Relaxed structures: KGeF2Cl

In KGeF2Cl, a fraction x of the Cl atoms was replaced by I. Every composition used one cell of 10 atoms with 2 of these sites, and the atoms and the lattice relaxed.

KGeF2Cl (P21/m), relaxed in PBEsol (VASP):
{"group": "P2_1/m", "cell": {"a": 5.392, "b": 5.827, "c": 7.095, "beta": 106.04}, "sites": [["Cl", "2e", 0.1855, 0.75, 0.1483], ["F", "4f", 0.2779, 0.0244, 0.6779], ["Ge", "2e", 0.3713, 0.25, 0.8681], ["K", "2e", 0.1371, 0.25, 0.329]]}

KGeF2Cl (P21/m), relaxed in r2SCAN (VASP):
{"group": "P2_1/m", "cell": {"a": 5.528, "b": 5.924, "c": 7.01, "beta": 106.82}, "sites": [["Cl", "2e", 0.2055, 0.75, 0.165], ["F", "4f", 0.2695, 0.0295, 0.6792], ["Ge", "2e", 0.3778, 0.25, 0.87], ["K", "2e", 0.123, 0.25, 0.3253]]}

KGeF2Cl (P21/m), relaxed in optB88-vdW (SIESTA):
{"group": "P2_1/m", "cell": {"a": 5.354, "b": 5.696, "c": 7.022, "beta": 104.12}, "sites": [["Cl", "2e", 0.174, 0.75, 0.1435], ["F", "4f", 0.2778, 0.0103, 0.6743], ["Ge", "2e", 0.3426, 0.25, 0.8698], ["K", "2e", 0.161, 0.25, 0.3399]]}
